Relaxed point defects in C2ON2 (P63/m)

Each is one defect in a periodic cell, named by the atoms that it adds and removes. Nearby atoms may have rearranged, and its site needn't be the most stable one. Unless it was free, the lattice is the bulk crystal's, which may come from another functional.

Si in place of one C atom (C35N36O18Si), loosely relaxed in r2SCAN+rVV10:
90
Lattice="9.0531 0 -5.3424 -4.5266 7.8403 -5.3424 4.5266 7.8403 5.3424" pbc="T T T"
N 5.366 6.109 -9.356
N 2.754 8.073 -9.376
N 5.584 9.406 -9.241
C 5.578 3.66 -6.758
O 6.428 4.553 -6.766
N 3.782 5.188 -6.687
N 3.479 6.278 -6.66
N 6.491 7.643 -6.735
N 7.247 8.483 -6.716
N 2.751 9.485 -6.681
C 1.483 9.86 -6.695
C 7.623 10.81 -6.651
O 0.749 7.607 -6.593
C 0.467 8.804 -6.605
N 3.826 9.144 -6.625
O 6.421 11.078 -6.572
O 2.631 11.238 -4.204
O 6.564 2.871 -4.119
N 6.128 6.332 -4.061
N 5.061 6.718 -4.131
O 8.237 8.02 -4.082
C 3.487 12.127 -4.104
C 0.467 3.855 -3.964
C -1.314 5.514 -4.001
N -2.594 5.821 -4.011
C 7.328 5.83 -3.974
C -0.387 6.632 -3.97
C 8.423 6.796 -4.005
O -0.744 7.814 -3.982
N 5.603 9.526 -3.982
N 5.282 10.609 -4.009
C 4.913 11.871 -4.027
O 7.187 12.554 -3.986
C 5.99 12.855 -4.005
C 5.504 14.228 -4.016
N 6.438 15.158 -4.022
O 2.732 4.582 -3.928
C 1.527 4.856 -3.941
C 1.013 6.217 -3.936
C 9.775 6.242 -3.935
N 1.878 7.205 -3.933
N 2.557 8.11 -3.937
N 9.714 2.623 -3.776
C 10.279 4.869 -3.831
C 9.254 3.841 -3.64
Si 7.411 4.027 -3.544
O 6.728 4.226 -1.858
C 5.766 3.402 -1.54
N 3.753 6.169 -1.459
C 10.419 10.079 -1.459
C 4.42 3.813 -1.378
N 4.115 5.101 -1.444
O 0.845 7.856 -1.36
C 0.48 9.035 -1.373
C 9.477 8.981 -1.384
C 8.079 9.418 -1.36
C -0.915 9.451 -1.37
N 3.773 9.545 -1.368
N 11.696 9.772 -1.419
N 2.685 9.856 -1.382
C 1.406 10.164 -1.394
C 1.065 11.581 -1.386
C 8.67 11.767 -1.37
O 1.907 12.486 -1.404
C 3.253 2.903 -1.256
N 6.466 7.585 -1.339
O 9.805 7.79 -1.342
N 7.189 8.457 -1.347
C 7.592 10.789 -1.346
O 6.394 11.089 -1.315
C -0.373 11.817 -1.346
N -0.755 13.077 -1.335
N 2.664 0.628 -1.212
C 3.649 1.506 -1.218
O 2.092 3.297 -1.24
C 7.696 5.711 1.287
N 6.415 6.005 1.316
N 5.305 6.228 1.341
C 8.644 6.822 1.344
N 1.681 7.146 1.337
N 2.52 7.902 1.281
O 2.714 11.035 1.266
C 3.552 11.938 1.324
O 2.438 4.63 1.423
O 8.294 8.006 1.401
N 5.62 9.332 1.352
N 5.357 10.432 1.364
N 3.463 6.325 4.01
N 3.746 9.531 3.957
N 6.339 7.728 4.118

Si in place of one C atom (C35N36O18Si, charge +2), loosely relaxed in r2SCAN+rVV10:
90
Lattice="9.0531 0 -5.3424 -4.5266 7.8403 -5.3424 4.5266 7.8403 5.3424" pbc="T T T"
N 3 7.744 -9.443
N 3.503 6.283 -6.816
O 6.287 11.07 -6.797
N 3.856 5.213 -6.722
N 6.354 7.63 -6.668
N 7.113 8.47 -6.66
C 0.574 9.092 -6.651
N 3.821 9.412 -6.668
N 2.803 9.892 -6.728
C 7.495 10.796 -6.736
O 0.97 7.936 -6.608
C 5.627 3.649 -6.507
O 6.495 4.518 -6.285
N 4.787 6.468 -4.252
N 9.924 2.404 -4.177
N -3.364 9.155 -4.197
O 2.531 11.321 -4.243
O 7.183 2.578 -4.079
C 9.355 3.608 -4.104
N 5.658 5.797 -4.06
C 3.448 12.139 -4.096
C 7.918 3.572 -4.011
C 0.569 4 -3.983
O 2.808 4.82 -3.956
C 1.579 5.04 -3.971
C -1.287 5.586 -3.99
N -2.585 5.81 -4.018
C 1.011 6.372 -3.96
C -0.406 6.739 -3.988
O -0.795 7.911 -4.01
N 5.412 9.394 -3.957
N 5.143 10.493 -3.991
C 4.853 11.775 -4.014
O 7.167 12.318 -4.026
C 5.993 12.69 -4.008
C 3.222 13.581 -4.014
N 9.875 13.801 -4.045
C 5.591 14.096 -3.997
N 6.594 14.949 -4.046
C 9.745 6.106 -3.872
N 1.846 7.386 -3.919
N 2.507 8.304 -3.881
O 8.027 7.76 -3.815
C 8.408 6.606 -3.655
Si 7.218 5.14 -3.274
O 6.552 4.729 -1.797
C 5.66 3.733 -1.543
C 6.048 2.401 -1.406
C 3.202 3.02 -1.351
O 2.017 3.329 -1.355
C 4.297 4.037 -1.419
N 3.91 5.307 -1.38
O 9.802 7.793 -1.363
N 11.727 9.729 -1.395
C 0.951 11.541 -1.368
C -0.492 11.785 -1.409
O 1.796 12.438 -1.385
N -0.85 13.051 -1.441
N 2.815 0.693 -1.339
C 3.715 1.669 -1.316
N 3.489 6.351 -1.3
N 6.41 7.682 -1.293
N 7.178 8.515 -1.289
C 0.352 9.005 -1.266
C 9.484 8.985 -1.33
C -1.046 9.433 -1.312
C 8.096 9.448 -1.303
N 2.572 9.829 -1.253
C 1.287 10.121 -1.298
C 10.455 10.076 -1.314
C 7.63 10.832 -1.323
O 6.443 11.153 -1.334
C 8.737 11.788 -1.296
O 0.697 7.819 -1.212
N 3.675 9.585 -1.217
O 2.451 4.576 1.195
C 1.237 4.745 1.309
N 6.482 6.101 1.344
N 5.379 6.355 1.349
N 1.624 7.056 1.348
N 2.383 7.884 1.287
N 5.812 9.5 1.331
N 5.509 10.589 1.345
C 8.766 6.79 1.369
O 8.5 7.996 1.405
O 2.837 11.091 1.399
C 3.642 12.024 1.373
N 3.757 9.424 3.847
N 3.415 6.311 3.876
N 6.58 7.704 3.977

Si in place of one C atom (C35N36O18Si, charge +1, atomic moments summing to 0.7 μB), loosely relaxed in r2SCAN+rVV10:
90
Lattice="9.0531 0 -5.3424 -4.5266 7.8403 -5.3424 4.5266 7.8403 5.3424" pbc="T T T"
N 2.804 7.975 -9.368
N 5.341 6.085 -9.342
N 5.602 9.47 -9.284
N 6.498 7.652 -6.758
C 5.535 3.686 -6.71
O 6.382 4.58 -6.688
N 3.728 5.198 -6.692
N 3.419 6.285 -6.686
N 7.254 8.492 -6.727
N 2.74 9.47 -6.693
C 1.468 9.841 -6.712
C 7.625 10.818 -6.672
O 0.728 7.589 -6.604
C 0.445 8.783 -6.613
N 3.816 9.134 -6.636
O 6.413 11.075 -6.633
N 5.086 6.69 -4.183
O 2.603 11.229 -4.224
O 6.867 2.883 -4.149
N 6.164 6.357 -4.061
O 8.27 8.074 -4.079
C 3.474 12.103 -4.118
C 3.172 13.532 -4.061
C -1.335 5.504 -3.968
N -2.617 5.807 -3.987
C -0.408 6.623 -3.953
C 8.463 6.856 -3.982
O -0.766 7.806 -3.973
N 5.59 9.477 -3.993
N 5.255 10.556 -4.024
C 4.896 11.821 -4.045
O 7.176 12.473 -4.006
C 5.985 12.791 -4.022
C 5.517 14.173 -4.028
N 6.465 15.086 -4.024
C 0.451 3.846 -3.935
O 2.718 4.574 -3.911
C 1.511 4.848 -3.921
C 7.377 5.886 -3.91
C 0.993 6.209 -3.922
C 9.826 6.314 -3.937
N 1.863 7.193 -3.928
N 2.561 8.083 -3.939
N 9.769 2.685 -3.75
C 9.33 3.914 -3.55
Si 7.478 4.119 -3.431
O 6.706 4.217 -1.858
C 5.737 3.374 -1.537
C 4.404 3.8 -1.376
N 4.106 5.093 -1.437
N 3.735 6.158 -1.44
O 9.8 7.804 -1.363
C 9.454 8.991 -1.371
C 0.491 9.05 -1.358
C -0.909 9.462 -1.369
N 3.778 9.56 -1.371
N 11.67 9.801 -1.366
N 2.692 9.874 -1.374
C 10.39 10.102 -1.402
C 1.411 10.181 -1.378
C 1.062 11.596 -1.372
C 8.626 11.778 -1.357
O 1.897 12.505 -1.378
N 6.461 7.572 -1.323
O 0.856 7.872 -1.335
N 7.173 8.452 -1.333
C 8.057 9.42 -1.348
C 7.556 10.79 -1.339
O 6.357 11.08 -1.316
C -0.382 11.832 -1.348
N -0.765 13.092 -1.337
N 2.639 0.613 -1.207
C 3.629 1.489 -1.22
C 3.237 2.885 -1.234
O 2.082 3.29 -1.179
N 2.578 7.969 1.234
N 6.421 6.004 1.321
C 8.663 6.79 1.337
N 1.73 7.228 1.31
O 2.695 11.026 1.328
O 2.487 4.687 1.417
N 5.315 6.241 1.354
O 8.333 7.979 1.394
N 5.632 9.329 1.378
N 5.348 10.425 1.392
C 3.536 11.929 1.366
C 1.288 4.962 1.512
N 3.46 6.342 4.007
N 3.722 9.57 4.015
N 6.309 7.719 4.13

Si in place of one C atom (C35N36O18Si, charge +1, atomic moments summing to 0.7 μB), loosely relaxed in HSE06:
90
Lattice="9.0531 0 -5.3424 -4.5266 7.8403 -5.3424 4.5266 7.8403 5.3424" pbc="T T T"
N 2.789 7.938 -9.367
N 5.356 6.098 -9.346
N 5.596 9.498 -9.271
N 6.493 7.671 -6.756
C 5.543 3.685 -6.697
O 6.386 4.576 -6.669
N 3.749 5.202 -6.685
N 3.446 6.282 -6.678
N 7.248 8.501 -6.733
N 3.788 9.127 -6.657
N 2.722 9.462 -6.71
C 1.455 9.842 -6.732
C 7.629 10.817 -6.69
O 6.423 11.079 -6.663
O 0.739 7.602 -6.598
C 0.443 8.786 -6.619
N 5.12 6.73 -4.155
O 2.61 11.223 -4.239
O 6.964 2.897 -4.139
O 8.286 8.068 -4.099
C 4.892 11.813 -4.059
C 3.476 12.092 -4.129
C 3.173 13.51 -4.067
C -1.334 5.511 -3.97
N -2.612 5.816 -3.99
N 6.184 6.384 -4.03
C -0.412 6.624 -3.96
C 8.474 6.861 -3.981
O -0.768 7.801 -3.985
N 5.582 9.481 -4.022
N 5.253 10.552 -4.044
O 7.159 12.468 -4.015
C 5.973 12.779 -4.028
C 5.506 14.153 -4.027
N 6.453 15.06 -4.024
C 0.443 3.86 -3.939
O 2.695 4.591 -3.905
C 1.494 4.859 -3.921
C 7.388 5.903 -3.875
C 0.982 6.215 -3.926
C 9.831 6.313 -3.939
N 1.853 7.192 -3.935
N 2.559 8.065 -3.946
N 9.766 2.701 -3.731
C 9.33 3.932 -3.524
Si 7.484 4.147 -3.386
O 6.684 4.219 -1.854
C 5.727 3.371 -1.544
C 4.398 3.782 -1.37
N 4.094 5.073 -1.408
N 3.745 6.135 -1.398
O 9.795 7.826 -1.363
C 9.456 9.008 -1.368
C 0.478 9.053 -1.364
C -0.914 9.464 -1.38
N 3.754 9.548 -1.361
N 11.668 9.802 -1.357
N 2.676 9.86 -1.369
C 10.392 10.11 -1.389
C 1.4 10.172 -1.38
C 1.056 11.58 -1.375
C -0.38 11.819 -1.357
C 8.641 11.784 -1.351
O 1.889 12.482 -1.383
N 6.443 7.63 -1.316
O 0.838 7.879 -1.338
N 7.176 8.482 -1.329
C 8.067 9.438 -1.346
C 7.574 10.804 -1.342
O 6.381 11.093 -1.327
N -0.759 13.077 -1.345
N 2.643 0.604 -1.222
C 3.63 1.478 -1.224
C 3.245 2.868 -1.221
O 2.095 3.269 -1.143
N 2.587 7.945 1.234
N 6.426 5.979 1.32
C 8.657 6.764 1.335
N 1.74 7.218 1.303
O 2.702 11.042 1.323
O 2.474 4.681 1.399
N 5.33 6.225 1.358
O 8.323 7.944 1.394
N 5.613 9.353 1.367
N 5.335 10.441 1.383
C 3.535 11.943 1.363
C 1.288 4.97 1.501
N 3.469 6.318 4.001
N 3.709 9.559 4.023
N 6.316 7.72 4.11

Si in place of one C atom (C35N36O18Si), relaxed in HSE06:
90
Lattice="9.0531 0 -5.3424 -4.5266 7.8403 -5.3424 4.5266 7.8403 5.3424" pbc="T T T"
N 5.374 6.127 -9.368
N 2.737 8.013 -9.375
N 5.553 9.416 -9.257
C 5.563 3.682 -6.739
O 6.405 4.575 -6.739
N 3.772 5.2 -6.693
N 3.471 6.28 -6.676
N 6.494 7.666 -6.748
N 7.254 8.489 -6.726
N 3.815 9.148 -6.651
N 2.748 9.486 -6.697
C 1.486 9.872 -6.705
C 7.64 10.803 -6.658
O 0.76 7.636 -6.595
C 0.474 8.826 -6.611
O 6.444 11.069 -6.586
O 2.637 11.209 -4.201
O 6.585 2.887 -4.108
N 6.148 6.349 -4.063
N 5.092 6.737 -4.149
O 8.255 8.008 -4.081
C 3.489 12.092 -4.11
C 3.166 13.506 -4.062
C 0.45 3.872 -3.958
C -1.319 5.529 -3.996
N -2.595 5.84 -4.013
C 7.339 5.84 -3.961
C -0.391 6.638 -3.974
C 8.438 6.791 -3.999
O -0.743 7.815 -3.988
N 2.571 8.077 -3.951
N 5.603 9.507 -4.01
N 5.279 10.579 -4.029
C 4.908 11.837 -4.043
O 7.165 12.527 -4.003
C 5.973 12.822 -4.019
C 5.488 14.187 -4.021
N 6.42 15.113 -4.025
O 2.705 4.593 -3.936
C 1.507 4.866 -3.944
C 0.999 6.222 -3.943
C 9.781 6.235 -3.929
N 1.872 7.199 -3.946
N 9.703 2.63 -3.783
C 10.274 4.866 -3.825
C 9.254 3.847 -3.636
Si 7.422 4.047 -3.541
O 6.73 4.225 -1.861
C 5.772 3.406 -1.548
C 4.434 3.816 -1.376
N 4.128 5.103 -1.421
N 3.778 6.165 -1.412
O 0.845 7.863 -1.363
C 0.482 9.036 -1.371
C 9.476 9.013 -1.374
C -0.905 9.449 -1.373
C 8.084 9.442 -1.353
N 3.76 9.536 -1.352
N 2.681 9.844 -1.365
N 11.684 9.805 -1.39
C 10.41 10.11 -1.439
C 1.407 10.156 -1.381
C 1.067 11.566 -1.374
C 8.66 11.782 -1.368
O 1.905 12.466 -1.386
C 3.278 2.908 -1.256
N 6.455 7.639 -1.322
O 9.807 7.83 -1.334
N 7.193 8.487 -1.336
C 7.592 10.805 -1.347
O 6.398 11.097 -1.326
C -0.363 11.807 -1.346
N -0.742 13.064 -1.341
N 2.673 0.644 -1.228
C 3.66 1.515 -1.226
O 2.125 3.306 -1.233
N 6.415 5.959 1.317
C 8.634 6.774 1.337
N 1.692 7.128 1.333
N 2.534 7.867 1.265
O 2.71 11.062 1.288
C 3.544 11.96 1.337
O 2.426 4.622 1.432
N 5.317 6.193 1.35
O 8.278 7.948 1.394
N 5.598 9.36 1.36
N 5.334 10.45 1.37
N 3.476 6.302 4.002
N 3.724 9.558 3.991
N 6.353 7.752 4.1
